Relaxed structures: Fm-3m CeO2(111) on P-3m1 CaI2(0001)

4 cells of CeO2(111) on 3 of CaI2(0001), with [1-10] along [1-100]; the film is strained by +1.0% and +1.0% in the plane and −0.9% along its normal. The learned potential PET-MAD placed the film on the substrate, for up to three pairs of terminations. DFT then relaxed up to 6 Å on each side of the interface, with the rest of the substrate held and the rest of the film rigid, and the same atoms of each slab alone.

The interface (9 Ca, 24 Ce, 18 I and 48 O atoms), relaxed in r2SCAN+rVV10:
99
Lattice="0 7.7468 0 -6.7089 -3.8734 0 0 0 51.2" pbc="T T F"
I -2.238 1.289 6.834
I -4.475 5.162 6.834
I -0.002 5.162 6.834
Ca -4.476 -0.005 8.6
Ca -2.24 3.868 8.6
Ca -0.004 7.742 8.6
I -2.237 -1.291 10.377
I -4.473 2.583 10.377
I -0.001 2.583 10.377
I -4.473 -2.582 13.841
I -2.236 1.291 13.841
I 0 5.165 13.841
Ca -4.473 0 15.62
Ca 0 0 15.62
Ca -2.236 3.873 15.62
I -2.236 -1.291 17.4
I -4.473 2.582 17.4
I 0 2.582 17.4
I -4.488 -2.545 20.84
I -6.678 1.316 20.841
I -2.238 1.282 20.839
Ca -6.706 -3.856 22.623
Ca -4.467 0.018 22.643
Ca -2.232 3.892 22.568
I -4.433 2.629 24.377
I -0.037 2.613 24.383
I -2.224 6.434 24.386
O -5.485 -1.846 27.489
O -2.179 0.154 27.485
O -5.573 2.009 27.491
O -2.183 3.981 27.468
Ce -4.417 0.11 28.223
Ce -1.074 2.038 28.212
Ce -4.405 4 28.214
Ce -1.049 5.91 28.213
O -6.649 -3.766 28.987
O -3.274 -1.823 28.995
O -6.658 0.086 28.995
O -3.309 2.056 28.993
O -4.415 0.108 30.497
O -1.068 2.036 30.499
O -4.413 3.992 30.497
O -1.049 5.913 30.5
Ce -6.648 -3.763 31.282
Ce -3.291 -1.826 31.287
Ce -6.652 0.105 31.286
Ce -3.298 2.048 31.286
O -5.534 -1.828 32.056
O -2.179 0.104 32.057
O -5.527 2.046 32.057
O -2.177 3.981 32.057
O -6.65 -3.765 33.609
O -3.295 -1.829 33.609
O -6.65 0.108 33.609
O -3.295 2.045 33.609
Ce -5.531 -1.829 34.382
Ce -2.177 0.107 34.382
Ce -5.531 2.044 34.382
Ce -2.177 3.981 34.382
O -4.413 0.107 35.154
O -1.059 2.044 35.154
O -4.413 3.98 35.154
O -1.059 5.917 35.154
O -5.531 -1.829 36.71
O -2.177 0.108 36.71
O -5.531 2.045 36.71
O -2.177 3.981 36.71
Ce -4.413 0.107 37.483
Ce -1.059 2.044 37.483
Ce -4.413 3.981 37.483
Ce -1.059 5.918 37.483
O -6.65 -3.766 38.255
O -3.295 -1.83 38.255
O -6.65 0.107 38.255
O -3.295 2.044 38.255
O -4.413 0.107 39.806
O -1.058 2.044 39.806
O -4.413 3.981 39.806
O -1.058 5.917 39.806
Ce -6.652 -3.765 40.568
Ce -3.297 -1.829 40.568
Ce -6.652 0.108 40.568
Ce -3.297 2.045 40.568
O -5.53 -1.83 41.35
O -2.176 0.106 41.35
O -5.53 2.043 41.35
O -2.176 3.98 41.35
O -6.649 -3.767 42.851
O -3.294 -1.83 42.851
O -6.649 0.107 42.851
O -3.294 2.043 42.851
Ce -5.53 -1.833 43.641
Ce -2.175 0.103 43.641
Ce -5.53 2.04 43.641
Ce -2.175 3.977 43.641
O -4.412 0.105 44.368
O -1.058 2.042 44.368
O -4.412 3.979 44.368
O -1.058 5.915 44.368

The strained slab of Fm-3m CeO2(111) alone (24 Ce and 48 O atoms), relaxed in r2SCAN+rVV10:
72
Lattice="0 7.7468 0 -6.7089 -3.8734 0 0 0 30.24" pbc="T T F"
O -5.531 -1.829 6.665
O -2.177 0.108 6.665
O -5.531 2.045 6.665
O -2.177 3.982 6.665
Ce -4.413 0.109 7.401
Ce -1.058 2.046 7.401
Ce -4.413 3.982 7.401
Ce -1.058 5.919 7.401
O -6.649 -3.765 8.182
O -3.295 -1.828 8.182
O -6.649 0.108 8.182
O -3.295 2.045 8.182
O -4.412 0.109 9.688
O -1.058 2.045 9.688
O -4.412 3.982 9.688
O -1.058 5.919 9.688
Ce -6.649 -3.764 10.472
Ce -3.294 -1.828 10.472
Ce -6.649 0.109 10.472
Ce -3.294 2.046 10.472
O -5.531 -1.828 11.246
O -2.176 0.109 11.246
O -5.531 2.045 11.246
O -2.176 3.982 11.246
O -6.648 -3.764 12.798
O -3.294 -1.828 12.798
O -6.648 0.109 12.798
O -3.294 2.046 12.798
Ce -5.53 -1.828 13.571
Ce -2.176 0.108 13.571
Ce -5.53 2.045 13.571
Ce -2.176 3.982 13.571
O -4.412 0.108 14.343
O -1.058 2.045 14.343
O -4.412 3.981 14.343
O -1.058 5.918 14.343
O -5.53 -1.828 15.9
O -2.176 0.109 15.9
O -5.53 2.046 15.9
O -2.176 3.982 15.9
Ce -4.412 0.108 16.672
Ce -1.058 2.045 16.672
Ce -4.412 3.982 16.672
Ce -1.058 5.919 16.672
O -6.649 -3.765 17.445
O -3.294 -1.829 17.445
O -6.649 0.108 17.445
O -3.294 2.045 17.445
O -4.412 0.108 18.996
O -1.057 2.045 18.996
O -4.412 3.982 18.996
O -1.057 5.918 18.996
Ce -6.651 -3.764 19.758
Ce -3.296 -1.828 19.758
Ce -6.651 0.109 19.758
Ce -3.296 2.046 19.758
O -5.529 -1.829 20.539
O -2.174 0.107 20.539
O -5.529 2.044 20.539
O -2.174 3.981 20.539
O -6.647 -3.766 22.04
O -3.293 -1.829 22.04
O -6.647 0.108 22.04
O -3.293 2.044 22.04
Ce -5.529 -1.832 22.83
Ce -2.174 0.104 22.83
Ce -5.529 2.041 22.83
Ce -2.174 3.978 22.83
O -4.411 0.106 23.557
O -1.056 2.043 23.557
O -4.411 3.98 23.557
O -1.056 5.917 23.557
